Relaxed point defects in PIZn2 (I-42d)

Each is one defect in a periodic cell, named by the atoms that it adds and removes. Nearby atoms may have rearranged, and its site needn't be the most stable one. Unless it was free, the lattice is the bulk crystal's, which may come from another functional.

One I vacancy (I11P12Zn24, charge +1), relaxed in r2SCAN:
47
Lattice="2.9736 -8.9209 -5.8138 2.9736 8.9209 -5.8138 8.9209 -2.9736 5.8138" pbc="T T T"
P 5.942 -2.99 -8.735
I 8.879 -0.001 -8.678
Zn 7.636 -2.229 -7.458
Zn 4.28 2.209 -7.469
Zn 4.5 -3.983 -7.259
I 5.959 -5.96 -5.814
P 8.955 -2.988 -5.797
I 5.936 5.946 -5.808
Zn 3.928 -7.432 -4.377
Zn 7.956 -4.482 -4.38
Zn 13.942 -4.455 -4.371
Zn 9.909 -1.448 -4.399
Zn 3.928 4.465 -4.4
Zn 3.711 -1.679 -4.189
Zn 8.174 1.659 -4.211
P 2.993 -5.932 -2.928
P 8.915 -5.947 -2.915
I 11.924 -2.969 -2.884
I 5.929 -2.946 -2.944
P 2.968 0.016 -2.902
P 8.925 -0.02 -2.907
I 5.96 2.935 -2.946
Zn 7.448 -6.902 -1.453
Zn 10.395 -4.99 -1.464
Zn 1.473 -0.949 -1.457
Zn 7.407 -0.941 -1.462
Zn 4.479 0.943 -1.459
Zn 4.411 -4.958 -1.419
Zn 10.376 0.975 -1.428
Zn 7.478 4.966 -1.432
P 11.891 -11.884 -0.008
I 8.916 -8.921 -0.011
P 11.893 -5.977 -0.043
P 5.959 -5.91 -0.03
I 8.929 -2.969 -0.026
P 5.944 0 0.008
P 11.875 -0.013 0.002
I 8.934 2.965 0.005
Zn 10.918 -7.464 1.404
Zn 6.913 -4.405 1.414
Zn 10.907 -1.528 1.419
Zn 4.999 -1.48 1.465
Zn 6.899 1.488 1.453
I 8.916 -5.951 2.899
P 5.948 -2.97 2.907
I 8.929 -0.008 2.899
Zn 7.445 -2.011 4.339

One I vacancy (I11P12Zn24, charge -1), relaxed in r2SCAN:
47
Lattice="2.9736 -8.9209 -5.8138 2.9736 8.9209 -5.8138 8.9209 -2.9736 5.8138" pbc="T T T"
P 5.879 -2.957 -8.76
I 8.869 -0.032 -8.671
P 5.779 2.802 -8.515
Zn 7.527 -2.182 -7.424
Zn 4.444 -3.833 -7.189
Zn 4.595 1.369 -6.739
P 3.001 2.956 -5.863
I 5.912 -5.952 -5.795
P 8.878 -3.006 -5.81
I 11.893 -0.011 -5.789
P 3.079 -2.808 -5.681
Zn 4.126 -0.631 -5.226
Zn 13.894 -4.398 -4.403
Zn 9.885 -1.48 -4.423
Zn 3.842 4.486 -4.427
Zn 3.817 -7.376 -4.323
Zn 7.887 -4.438 -4.289
Zn 8.152 1.618 -4.204
Zn 2.276 -4.361 -4.133
P 3.028 -0.012 -3.08
I 11.805 -3.064 -3.021
P 8.887 -5.988 -2.909
I 5.94 -3.015 -2.917
P 8.89 -0.071 -2.907
I 5.964 2.952 -2.948
I 11.879 2.987 -2.897
P 8.892 5.949 -2.912
Zn 1.523 -0.839 -1.576
Zn 10.46 -5.2 -1.453
Zn 7.379 -1.057 -1.47
Zn 4.428 0.893 -1.544
Zn 10.431 0.884 -1.497
Zn 7.454 -6.966 -1.415
Zn 4.415 -5.111 -1.441
Zn 7.431 4.961 -1.437
P 5.986 -5.932 0.011
I 2.963 -2.972 -0.017
I 8.908 -2.958 0
P 0.032 0.035 -0.047
P 5.903 -0.02 -0.041
I 8.904 2.937 -0.046
Zn 6.959 -4.392 1.421
Zn 4.956 -1.509 1.421
Zn 6.835 1.472 1.412
Zn 10.943 -1.315 1.553
I 8.853 0.048 2.936
Zn 7.408 -2.007 4.351

One P vacancy (I12P11Zn24, charge +3), loosely relaxed in r2SCAN:
47
Lattice="2.9736 -8.9209 -5.8138 2.9736 8.9209 -5.8138 8.9209 -2.9736 5.8138" pbc="T T T"
P 5.987 -3.012 -8.688
I 8.964 -0.05 -8.697
P 5.914 3.011 -8.673
Zn 4.545 -3.931 -7.157
Zn 7.346 -1.956 -7.183
Zn 4.531 1.958 -7.189
I 5.985 -5.987 -5.815
P 8.877 -2.951 -5.825
P 3.027 -2.932 -5.802
I 5.991 0.028 -5.82
P 2.985 2.908 -5.804
I 5.873 5.939 -5.775
Zn 4.02 -1.412 -4.412
Zn 9.777 -1.443 -4.406
Zn 7.993 -4.385 -4.293
Zn 7.984 1.562 -4.321
Zn 3.856 4.354 -4.3
Zn 13.219 -4.914 -3.864
Zn 4.603 -7.015 -3.847
P 8.929 -5.933 -2.904
I 5.936 -2.957 -2.901
I 11.867 -2.921 -2.91
P 3.005 0.045 -2.943
P 8.918 0.033 -2.917
I 11.86 2.921 -2.916
I 5.917 2.983 -2.886
P 8.873 5.881 -2.942
Zn 9.961 -10.286 -1.952
Zn 1.91 -1.625 -1.967
Zn 7.431 -0.957 -1.502
Zn 4.514 0.891 -1.472
Zn 7.34 5.027 -1.485
Zn 7.455 -6.803 -1.41
Zn 10.399 -5.044 -1.413
Zn 4.449 -4.917 -1.421
Zn 10.433 0.843 -1.441
I 8.897 2.991 -0.05
I 8.969 -8.892 0.018
P 5.932 -5.902 0.009
I 8.924 -2.991 -0.014
P 5.974 -0.033 -0.009
Zn 5.007 -1.576 1.34
Zn 11.057 -7.448 1.395
Zn 6.961 -4.38 1.353
Zn 10.875 -1.59 1.353
Zn 6.836 1.525 1.408
I 8.964 0.01 2.907

One P vacancy (I12P11Zn24, charge -3), relaxed in r2SCAN:
47
Lattice="2.9736 -8.9209 -5.8138 2.9736 8.9209 -5.8138 8.9209 -2.9736 5.8138" pbc="T T T"
P 5.933 -2.768 -8.843
Zn 4.466 -3.762 -7.392
Zn 4.472 2.179 -7.356
Zn 7.489 -2.081 -7.326
I 6.118 -5.813 -5.859
P 8.888 2.916 -5.868
P 8.962 -2.964 -5.813
P 2.979 -2.949 -5.816
I 5.919 -0.008 -5.83
Zn 3.682 -7.892 -4.556
Zn 14.154 -3.935 -4.496
Zn 3.868 4.649 -4.48
Zn 8.02 -4.51 -4.408
Zn 9.907 -1.444 -4.381
Zn 7.908 1.459 -4.392
Zn 3.801 -1.44 -4.294
P 3.033 -6.057 -3.071
I 11.862 2.862 -2.97
P 8.923 -5.976 -2.887
I 5.938 -2.979 -2.91
P 8.856 -0.02 -2.921
I 5.945 2.969 -2.948
I 6.094 -8.981 -2.828
I 11.739 -2.919 -2.795
P 2.913 0.045 -2.806
P 9.047 5.892 -2.811
Zn 4.39 -5.078 -1.509
Zn 10.375 0.986 -1.529
Zn 7.464 4.972 -1.465
Zn 7.474 -6.998 -1.418
Zn 10.381 -4.958 -1.435
Zn 7.412 -0.986 -1.421
Zn 4.482 0.958 -1.412
Zn 1.188 0.229 -1.113
Zn 10.707 5.659 -1.062
P 11.895 0.076 -0.05
I 8.972 -8.984 -0.029
I 3.008 -3.021 -0.029
I 8.782 2.85 -0.036
I 8.878 -2.974 0.062
P 5.929 -0.062 0.063
Zn 10.929 -7.485 1.401
Zn 6.77 -4.567 1.493
Zn 5.045 -1.593 1.542
Zn 11.094 -1.373 1.522
Zn 6.94 1.452 1.469
I 9.012 0.114 2.91

One P vacancy (I12P11Zn24, charge +1), loosely relaxed in r2SCAN:
47
Lattice="2.9736 -8.9209 -5.8138 2.9736 8.9209 -5.8138 8.9209 -2.9736 5.8138" pbc="T T T"
Zn 5.636 -1.032 -9.984
P 5.999 -2.935 -8.73
P 5.941 2.964 -8.719
I 9.034 -0.034 -8.617
Zn 7.535 -2.112 -7.252
Zn 4.37 2.1 -7.294
Zn 4.544 -3.793 -7.203
I 6.001 0.027 -5.875
I 5.828 -6.006 -5.772
P 3.006 -2.874 -5.806
P 8.945 2.967 -5.788
I 5.89 5.923 -5.798
P 8.95 -3.037 -5.744
Zn 4.061 -1.359 -4.435
Zn 7.935 1.492 -4.358
Zn 7.914 -4.524 -4.348
Zn 3.857 4.38 -4.283
Zn 3.599 -7.773 -4.194
Zn 9.805 -1.599 -4.205
P 8.928 -5.966 -2.893
I 5.92 -2.979 -2.904
I 11.877 -2.939 -2.871
P 8.885 0.017 -2.893
P 3.025 0.061 -2.931
I 5.922 2.966 -2.882
I 11.853 2.955 -2.891
P 8.848 5.871 -2.92
Zn 9.976 -10.327 -1.913
Zn 1.89 -1.572 -1.926
Zn 4.532 -5.083 -1.505
Zn 10.452 -4.976 -1.512
Zn 7.34 -0.908 -1.495
Zn 7.439 -6.899 -1.449
Zn 4.39 1.031 -1.356
Zn 7.466 4.899 -1.354
Zn 10.25 0.932 -1.312
I 8.88 -2.978 0
P 5.892 -0.014 0.019
P 11.827 -0.012 0.036
I 8.947 2.988 0.043
I 9.006 -8.931 0.066
Zn 11.113 -7.439 1.396
Zn 6.939 -4.391 1.378
Zn 10.862 -1.586 1.374
Zn 6.867 1.567 1.352
Zn 4.927 -1.497 1.466
I 8.94 0.017 2.926

One P vacancy (I12P11Zn24, charge -1), relaxed in r2SCAN:
47
Lattice="2.9736 -8.9209 -5.8138 2.9736 8.9209 -5.8138 8.9209 -2.9736 5.8138" pbc="T T T"
Zn 5.59 -1.081 -9.881
Zn 6.371 1.117 -9.895
P 6.012 -2.996 -8.711
I 9.024 -0.05 -8.655
Zn 4.461 -3.906 -7.288
Zn 7.532 -2.11 -7.254
Zn 4.381 2.137 -7.312
I 5.932 -0.011 -5.855
P 8.888 2.918 -5.867
I 5.91 -5.986 -5.797
P 8.97 -3.009 -5.746
Zn 7.948 -4.532 -4.376
Zn 3.898 -1.479 -4.353
Zn 7.92 1.453 -4.392
Zn 4.001 4.53 -4.431
Zn 9.909 -1.478 -4.323
I 11.862 2.906 -2.987
P 8.92 -5.976 -2.89
P 2.927 -5.879 -2.944
I 5.934 -2.975 -2.907
P 3.004 0.033 -2.889
P 8.894 0.01 -2.908
I 5.963 2.972 -2.926
P 8.894 5.903 -2.907
I 11.815 -2.939 -2.83
Zn 1.1 -0.495 -1.716
Zn 4.446 -4.994 -1.486
Zn 10.388 -4.964 -1.453
Zn 10.343 1.025 -1.45
Zn 7.469 -6.985 -1.428
Zn 7.429 -0.95 -1.439
Zn 4.457 1.01 -1.403
Zn 7.483 4.942 -1.383
I 8.981 -9.007 -0.025
P 11.889 -5.928 -0.015
I 8.886 -2.97 0.041
I 2.944 -2.905 -0.035
P 5.957 0.016 0.019
P 11.86 0.082 -0.007
I 8.979 3.034 0.022
Zn 10.859 -7.443 1.364
Zn 6.796 -4.532 1.441
Zn 6.962 1.513 1.442
Zn 5.012 -1.475 1.48
Zn 11.018 -1.413 1.485
I 8.952 0.066 2.886
Zn 7.849 -2.584 4.069

One P vacancy (I12P11Zn24, charge +2, atomic moments summing to 0.5 μB), loosely relaxed in r2SCAN:
47
Lattice="2.9736 -8.9209 -5.8138 2.9736 8.9209 -5.8138 8.9209 -2.9736 5.8138" pbc="T T T"
Zn 5.324 -0.958 -9.576
P 6.033 -2.934 -8.686
I 9.021 -0.075 -8.663
P 5.889 2.961 -8.69
Zn 4.545 -3.843 -7.198
Zn 7.528 -2.091 -7.187
Zn 4.363 2.095 -7.22
I 5.993 0.028 -5.862
I 5.819 -6.03 -5.757
P 3.01 -2.909 -5.811
I 5.896 5.909 -5.836
P 8.972 -3.05 -5.749
Zn 4.031 -1.374 -4.439
Zn 7.944 1.509 -4.358
Zn 7.906 -4.509 -4.346
Zn 9.77 -1.524 -4.29
Zn 3.876 4.436 -4.328
Zn 3.9 -7.751 -3.894
P 8.928 -5.976 -2.924
I 5.918 -2.991 -2.929
I 11.896 -2.919 -2.865
P 8.893 0.033 -2.9
P 3.016 0.061 -2.944
I 11.857 2.918 -2.946
I 5.907 2.985 -2.901
P 8.86 5.856 -2.942
Zn 9.967 -10.304 -1.974
Zn 1.899 -1.619 -2.007
Zn 4.52 -5.048 -1.51
Zn 10.421 -5.046 -1.485
Zn 7.356 -0.916 -1.512
Zn 7.458 -6.846 -1.438
Zn 4.405 1.014 -1.388
Zn 7.455 4.88 -1.393
Zn 10.266 0.97 -1.338
I 8.979 -8.939 0.027
P 5.956 -5.944 0.007
I 8.913 -2.981 -0.037
P 5.909 -0.01 -0.009
I 8.953 3.003 0.031
P 11.8 0.017 0.052
Zn 11.078 -7.489 1.35
Zn 6.96 -4.381 1.335
Zn 6.891 1.56 1.332
Zn 4.989 -1.573 1.364
Zn 10.848 -1.57 1.383
I 8.95 0.032 2.911

One P vacancy (I12P11Zn24, charge -2, atomic moments summing to 0.5 μB), relaxed in r2SCAN:
47
Lattice="2.9736 -8.9209 -5.8138 2.9736 8.9209 -5.8138 8.9209 -2.9736 5.8138" pbc="T T T"
P 5.944 -2.723 -8.878
Zn 4.45 -3.709 -7.421
Zn 7.494 -2.038 -7.339
Zn 4.456 2.09 -7.336
I 6.096 -5.753 -5.886
P 8.891 2.892 -5.878
P 8.957 -2.956 -5.832
P 2.973 -2.943 -5.805
I 5.887 -0.013 -5.794
Zn 3.775 -7.795 -4.591
Zn 14.073 -4.009 -4.56
Zn 3.903 4.671 -4.506
Zn 8.018 -4.483 -4.404
Zn 9.901 -1.446 -4.389
Zn 7.917 1.446 -4.39
Zn 3.749 -1.468 -4.221
P 3.002 -6.113 -3.076
I 11.887 2.874 -2.954
I 6.079 -8.984 -2.879
P 8.921 -5.963 -2.897
I 5.907 -2.98 -2.902
P 8.866 -0.026 -2.918
I 5.931 2.963 -2.941
I 11.779 -2.936 -2.829
P 2.864 0.083 -2.774
P 9.062 5.834 -2.808
Zn 4.415 -5.123 -1.549
Zn 10.395 0.974 -1.533
Zn 7.446 4.928 -1.465
Zn 7.475 -6.995 -1.438
Zn 10.363 -4.963 -1.419
Zn 7.416 -0.983 -1.421
Zn 4.471 0.972 -1.392
Zn 1.283 0.229 -1.006
Zn 10.59 5.758 -0.993
I 8.971 -8.992 -0.04
I 3.054 -3.036 -0.032
P 11.91 0.078 -0.046
I 8.794 2.839 -0.033
I 8.883 -2.97 0.056
P 5.932 -0.059 0.064
Zn 10.935 -7.524 1.369
Zn 6.82 -4.605 1.474
Zn 11.062 -1.331 1.538
Zn 6.932 1.456 1.47
Zn 5.1 -1.588 1.566
I 9.01 0.113 2.94

One Zn vacancy (I12P12Zn23, charge -2), relaxed in r2SCAN:
47
Lattice="2.9736 -8.9209 -5.8138 2.9736 8.9209 -5.8138 8.9209 -2.9736 5.8138" pbc="T T T"
Zn 5.253 -1.306 -10.19
P 6.037 2.713 -8.846
P 5.975 -2.896 -8.711
Zn 4.499 -3.894 -7.267
Zn 7.513 -1.982 -7.274
Zn 4.455 2.391 -7.32
P 8.9 2.922 -5.855
I 5.982 -5.897 -5.836
P 2.977 -2.984 -5.805
P 8.938 -2.972 -5.782
I 5.949 -0.026 -5.795
I 11.861 -0.004 -5.804
I 5.939 5.947 -5.819
P 3.086 -8.616 -5.711
Zn 7.948 -4.528 -4.421
Zn 3.945 -1.484 -4.358
Zn 7.971 1.428 -4.392
Zn 3.922 4.562 -4.391
Zn 9.924 -1.495 -4.33
P 8.885 5.893 -2.953
I 5.982 -8.962 -2.921
P 8.889 -5.975 -2.899
I 5.936 -2.975 -2.886
I 11.841 -3.004 -2.864
P 2.956 -0.005 -2.902
P 8.906 -0.018 -2.888
I 5.943 2.966 -2.931
I 11.853 2.956 -2.921
Zn 7.413 -7.025 -1.47
Zn 4.331 -5.183 -1.479
Zn 10.42 -5.019 -1.484
Zn 7.37 -0.957 -1.476
Zn 7.414 4.981 -1.45
Zn 1.364 -0.778 -1.426
Zn 4.396 1 -1.41
Zn 10.354 1.018 -1.447
I 8.899 -2.976 0.016
P 5.908 -0.006 0.007
P 11.844 0.072 0.023
I 8.894 2.995 -0.001
Zn 6.867 -4.541 1.435
Zn 6.9 1.481 1.446
Zn 11.143 -7.564 1.467
Zn 10.948 -1.458 1.474
Zn 4.931 -1.449 1.511
I 8.941 0.046 2.886
Zn 7.443 -2.381 4.391

One Zn vacancy (I12P12Zn23, charge -1, atomic moments summing to 0.5 μB), relaxed in r2SCAN:
47
Lattice="2.9736 -8.9209 -5.8138 2.9736 8.9209 -5.8138 8.9209 -2.9736 5.8138" pbc="T T T"
P 5.849 2.884 -8.771
P 5.976 -2.937 -8.73
Zn 4.528 -3.922 -7.251
Zn 7.528 -2.014 -7.318
Zn 4.407 1.968 -7.264
I 5.986 -5.907 -5.815
P 2.99 -2.978 -5.82
P 8.948 -2.974 -5.805
I 5.931 -0.032 -5.8
I 11.861 -0.008 -5.836
P 3.019 -8.6 -5.615
Zn 7.955 -4.522 -4.441
Zn 7.962 1.458 -4.399
Zn 3.933 4.521 -4.412
Zn 14.09 -4.302 -4.319
Zn 3.876 -1.501 -4.305
Zn 9.869 -1.484 -4.348
I 5.974 -8.953 -2.931
P 8.902 -5.961 -2.921
I 5.921 -2.994 -2.911
I 11.845 -2.997 -2.873
P 2.952 0.029 -2.869
P 8.902 0 -2.903
I 5.967 2.98 -2.928
Zn 7.414 -6.995 -1.51
Zn 4.442 -5.145 -1.547
Zn 10.395 -5.038 -1.46
Zn 7.399 -0.952 -1.46
Zn 10.406 0.999 -1.482
Zn 4.441 1.025 -1.416
Zn 7.455 4.983 -1.45
Zn 1.452 -0.688 -1.281
P 5.948 -5.99 -0.05
I 2.95 -2.991 -0.054
I 8.914 -2.98 0.003
P 5.928 -0.004 0.008
P 11.879 0.024 -0.008
I 8.936 2.973 0.002
Zn 10.956 -7.541 1.328
Zn 6.898 -4.516 1.423
Zn 6.918 1.484 1.443
Zn 4.968 -1.459 1.508
Zn 10.94 -1.439 1.491
I 8.932 -5.958 2.901
P 5.96 -3.016 2.878
I 8.942 0.033 2.903
Zn 7.431 -2.211 4.422

One interstitial I atom (I13P12Zn24, charge +1), loosely relaxed in r2SCAN:
49
Lattice="2.9736 -8.9209 -5.8138 2.9736 8.9209 -5.8138 8.9209 -2.9736 5.8138" pbc="T T T"
P 5.891 -2.991 -8.741
Zn 4.305 -4.258 -7.638
Zn 7.411 -2.002 -7.339
Zn 4.636 2.185 -7.25
I 6.532 0.475 -6.014
P 8.935 -2.886 -5.896
I 5.834 -5.81 -5.826
P 3.105 2.937 -5.766
P 14.774 -2.924 -5.709
I 4.244 -1.676 -5.726
Zn 7.981 -4.483 -4.614
Zn 9.874 -1.443 -4.398
Zn 3.916 -7.392 -4.325
Zn 13.825 -4.465 -4.332
Zn 3.968 4.489 -4.339
Zn 8.219 1.687 -4.236
I 6.014 -8.899 -3.056
P 8.757 -5.957 -3.088
Zn 4.281 -1.465 -3.148
P 3.055 -5.78 -2.953
I 11.839 -2.928 -2.971
P 9.06 0.068 -2.89
I 5.98 2.997 -2.862
I 6.213 -3.019 -2.651
P 2.883 0.15 -2.592
Zn 10.226 -4.899 -1.75
Zn 7.367 -6.892 -1.531
Zn 7.431 5.016 -1.516
Zn 4.488 -5.003 -1.351
Zn 7.563 -0.78 -1.427
Zn 10.542 0.914 -1.392
Zn 4.458 1.155 -1.276
Zn 1.415 -0.961 -1.242
P 11.511 -6.353 -0.488
I 8.899 -8.877 -0.051
P 6.106 -5.802 0.036
I 2.998 -2.952 0.043
I 9.123 -2.997 -0.013
P 5.992 0.031 -0.018
I 8.952 2.962 -0.024
Zn 10.824 -7.394 1.447
Zn 7.069 -4.297 1.423
Zn 11.136 -1.652 1.376
Zn 6.945 1.531 1.398
Zn 5.074 -1.439 1.459
I 8.893 -0.208 2.683
I 9.004 -5.892 2.945
P 5.987 -2.947 2.901
Zn 7.404 -1.998 4.403

One interstitial I atom (I13P12Zn24, charge -1), loosely relaxed in r2SCAN:
49
Lattice="2.9736 -8.9209 -5.8138 2.9736 8.9209 -5.8138 8.9209 -2.9736 5.8138" pbc="T T T"
Zn 5.358 -1.445 -9.963
P 6.179 -3.055 -8.568
P 6.019 3.023 -8.596
Zn 4.588 -3.963 -7.172
Zn 7.773 -2.245 -7.164
Zn 4.483 2.361 -7.056
I 6.178 -0.457 -5.942
P 3.058 -2.984 -5.778
P 3.166 -8.887 -5.698
I 5.918 -5.912 -5.611
P 9.245 -2.886 -5.578
Zn 8.018 1.351 -4.573
I 5.706 2.674 -4.52
Zn 4.06 -1.482 -4.371
Zn 3.644 4.423 -4.402
Zn 4.006 -7.349 -4.252
Zn 8.136 -4.423 -4.3
Zn 10.023 -1.357 -4.107
P 3.061 0.034 -2.956
P 9.08 -5.958 -2.903
I 6.03 -2.994 -2.853
P 8.809 0.101 -2.861
I 6.107 -8.963 -2.824
I 12.04 -2.91 -2.754
P 9.097 5.799 -2.764
Zn 7.634 -6.938 -1.462
Zn 10.592 -4.973 -1.49
Zn 10.176 1.2 -1.451
Zn 4.626 -4.982 -1.402
Zn 7.453 -1.006 -1.386
Zn 1.665 -0.886 -1.387
Zn 4.533 0.665 -1.352
I 6.247 2.825 -1.304
Zn 7.829 5.014 -1.065
P 11.567 0.077 -0.092
P 6.145 -6.013 -0.027
I 8.981 -3.036 0.016
I 3.05 -2.853 -0.037
I 9.064 -8.933 0.09
P 5.942 -0.303 0.176
I 9.366 3.097 0.366
Zn 6.705 1.57 1.226
Zn 11.054 -7.435 1.504
Zn 7.015 -4.585 1.528
Zn 10.909 -1.438 1.489
Zn 5.004 -1.726 1.655
I 9.019 -5.947 2.972
I 9.013 -0.041 3.019
Zn 7.618 -2.058 4.432

One interstitial P atom (I12P13Zn24, charge +1), loosely relaxed in r2SCAN:
49
Lattice="2.9736 -8.9209 -5.8138 2.9736 8.9209 -5.8138 8.9209 -2.9736 5.8138" pbc="T T T"
P 5.572 -3.029 -8.744
I 8.868 -0.078 -8.739
P 5.871 3.007 -8.647
Zn 7.3 -2.193 -7.42
Zn 4.241 -4.09 -7.2
Zn 4.388 2.213 -7.091
P 8.829 -3.04 -5.946
I 5.83 -0.013 -5.903
I 5.846 -5.984 -5.803
I 11.853 -0.038 -5.806
P 14.81 -2.997 -5.71
P 3.208 5.091 -4.915
Zn 9.784 -1.554 -4.489
Zn 7.99 1.388 -4.534
Zn 7.946 -4.498 -4.426
Zn 3.852 -1.457 -4.375
Zn 5.295 4.561 -4.406
Zn 3.822 -7.45 -4.259
Zn 13.632 -4.316 -4.25
I 5.977 -2.997 -3.065
P 8.818 -0.094 -3.033
P 8.89 -5.935 -2.929
P 2.867 -0.017 -2.881
I 11.837 2.931 -2.85
I 11.739 -2.853 -2.829
I 6.142 2.803 -2.838
Zn 4.591 -5.048 -1.574
Zn 10.248 0.859 -1.571
Zn 7.464 -6.988 -1.495
Zn 1.33 -0.954 -1.453
Zn 7.348 -0.987 -1.529
Zn 7.489 5.046 -1.464
Zn 10.329 -4.976 -1.437
Zn 4.279 0.839 -1.319
I 3.516 -2.769 -0.245
P 6.003 -5.986 -0.055
P 11.784 -5.942 0.04
I 8.867 -2.949 0.014
P 5.992 0.087 -0.022
I 8.843 3.033 -0.027
P 11.617 0.094 0.116
Zn 6.902 -4.483 1.42
Zn 6.915 1.63 1.368
Zn 10.858 -7.406 1.52
Zn 5.185 -1.358 1.54
Zn 10.77 -1.448 1.602
P 6.012 -2.977 2.901
I 8.794 -0.027 2.95
Zn 7.408 -2.044 4.449

One interstitial P atom (I12P13Zn24, charge +3), loosely relaxed in r2SCAN:
49
Lattice="2.9736 -8.9209 -5.8138 2.9736 8.9209 -5.8138 8.9209 -2.9736 5.8138" pbc="T T T"
P 5.974 -2.911 -8.687
I 8.878 0.023 -8.654
P 5.819 2.968 -8.654
Zn 4.457 -3.699 -7.17
Zn 7.454 -1.99 -7.22
Zn 4.372 1.96 -7.177
I 5.888 -5.822 -5.787
P 8.92 -2.948 -5.777
P 8.937 2.919 -5.812
I 5.939 5.772 -5.753
I 5.884 0.008 -5.69
P 2.906 2.881 -5.683
Zn 8.008 -4.417 -4.308
Zn 13.911 -4.426 -4.325
Zn 4.094 -1.529 -4.286
Zn 9.894 -1.483 -4.326
Zn 8.021 1.465 -4.317
Zn 3.801 4.367 -4.225
Zn 3.89 -7.493 -4.107
I 11.774 2.819 -2.985
P 8.938 -5.921 -2.885
I 11.961 -2.976 -2.921
P 8.93 -0.024 -2.862
I 5.957 2.984 -2.885
P 8.893 5.968 -2.904
I 5.88 -2.966 -2.82
P 2.762 0.097 -2.713
Zn 1.575 -1.813 -1.716
Zn 4.711 1.005 -1.605
Zn 4.468 -5.132 -1.467
Zn 7.509 -6.897 -1.407
Zn 10.411 -4.939 -1.444
Zn 7.447 -0.974 -1.424
Zn 7.45 5.041 -1.394
Zn 10.336 0.848 -1.309
P 2.222 0.232 -0.553
P 0.109 0.084 -0.162
I 8.978 -8.992 -0.03
I 8.874 -2.986 0.032
P 5.964 0.018 0.006
I 9.014 3.053 0.006
P 11.819 -5.853 0.109
Zn 10.926 -7.52 1.386
Zn 6.771 -4.378 1.363
Zn 6.886 1.577 1.407
Zn 10.629 -1.477 1.499
Zn 5.003 -1.415 1.495
I 8.904 0.107 2.927
Zn 7.487 -1.862 4.162

One interstitial P atom (I12P13Zn24, charge -1), loosely relaxed in r2SCAN:
49
Lattice="2.9736 -8.9209 -5.8138 2.9736 8.9209 -5.8138 8.9209 -2.9736 5.8138" pbc="T T T"
P 5.892 -3.035 -8.805
I 8.897 -0.026 -8.747
Zn 4.447 1.798 -7.457
Zn 4.414 -3.992 -7.352
Zn 7.338 -2.037 -7.345
I 5.933 -6.046 -5.908
I 5.864 -0.056 -5.862
P 8.769 -2.969 -5.833
P 8.775 2.936 -5.814
I 11.714 -0.015 -5.68
Zn 3.932 4.586 -4.578
Zn 3.948 -7.467 -4.429
Zn 13.802 -4.546 -4.424
Zn 9.628 -1.464 -4.357
Zn 7.782 -4.411 -4.347
Zn 3.929 -1.639 -4.328
Zn 7.851 1.503 -4.311
Zn 9.649 -7.37 -4.243
P 2.963 -6.006 -2.99
I 5.834 2.966 -2.973
P 8.749 -5.857 -2.86
I 5.874 -3.019 -2.916
I 11.785 -3.035 -2.918
P 8.854 0.06 -2.871
P 8.827 5.917 -2.895
P 3.114 -0.176 -2.781
I 11.394 -8.804 -2.464
Zn 10.788 1.036 -2.197
Zn 4.435 -5.008 -1.556
Zn 4.696 0.861 -1.493
Zn 7.333 -6.915 -1.41
Zn 10.308 -5.037 -1.413
Zn 7.366 5.014 -1.386
Zn 1.543 -1.011 -1.348
Zn 8.395 -0.398 -0.626
P 12.08 0.304 -0.468
P 11.893 -5.973 -0.058
I 8.757 -3.193 -0.064
I 3.09 -2.932 0.006
P 6.171 0.011 0.012
I 8.779 3.144 -0.034
P 11.87 5.875 0.011
P 10.275 0.093 0.743
Zn 10.972 -7.525 1.327
Zn 6.763 -4.442 1.382
Zn 5.151 -1.41 1.461
Zn 10.861 -1.729 1.795
I 9.018 -5.73 2.717
Zn 7.39 -2.155 4.369

One interstitial P atom (I12P13Zn24, charge -3), relaxed in r2SCAN:
49
Lattice="2.9736 -8.9209 -5.8138 2.9736 8.9209 -5.8138 8.9209 -2.9736 5.8138" pbc="T T T"
P 6.018 -3.048 -8.732
I 8.92 -0.056 -8.731
Zn 4.564 2.057 -7.413
Zn 7.502 -2.022 -7.31
Zn 4.7 -3.841 -7.065
I 5.998 -0.024 -5.856
P 3.129 2.876 -5.898
P 8.99 -2.942 -5.826
P 2.97 8.733 -5.795
I 6.199 -5.815 -5.659
P 3.143 -2.862 -5.735
I 11.747 0.038 -5.718
Zn 3.647 -7.13 -4.89
Zn 8.268 -4.542 -4.352
Zn 9.782 -1.383 -4.358
Zn 8.046 1.514 -4.404
Zn 3.941 4.373 -4.415
Zn 13.874 -4.552 -4.299
Zn 3.924 -1.283 -4.314
P 3.021 -5.912 -3.073
P 9.082 -6.154 -2.959
P 2.728 0.146 -3.023
I 6.001 3.021 -2.957
I 11.966 -2.978 -2.925
I 5.966 -2.945 -2.94
P 8.865 0.052 -2.885
Zn 4.56 -4.942 -1.673
I 12.01 -8.979 -1.636
Zn 1.435 -1.035 -1.553
Zn 4.135 1.066 -1.553
Zn 7.468 -6.95 -1.522
Zn 10.506 -5.235 -1.45
Zn 7.521 5.123 -1.528
Zn 7.536 -0.645 -1.119
Zn 9.988 0.584 -0.885
I 8.989 -3.419 -0.273
P 5.621 0.179 -0.173
P 5.928 -5.957 -0.132
I 2.976 -3.01 -0.124
I 8.931 3.272 -0.127
P 8.671 -0.247 0.928
Zn 6.982 -4.463 1.262
Zn 5.014 -1.377 1.327
Zn 10.65 -1.324 1.374
Zn 6.994 1.224 1.416
Zn 10.944 -7.271 1.473
P 5.965 -2.946 2.692
I 8.904 -5.948 2.846
Zn 7.489 -2.344 4.249
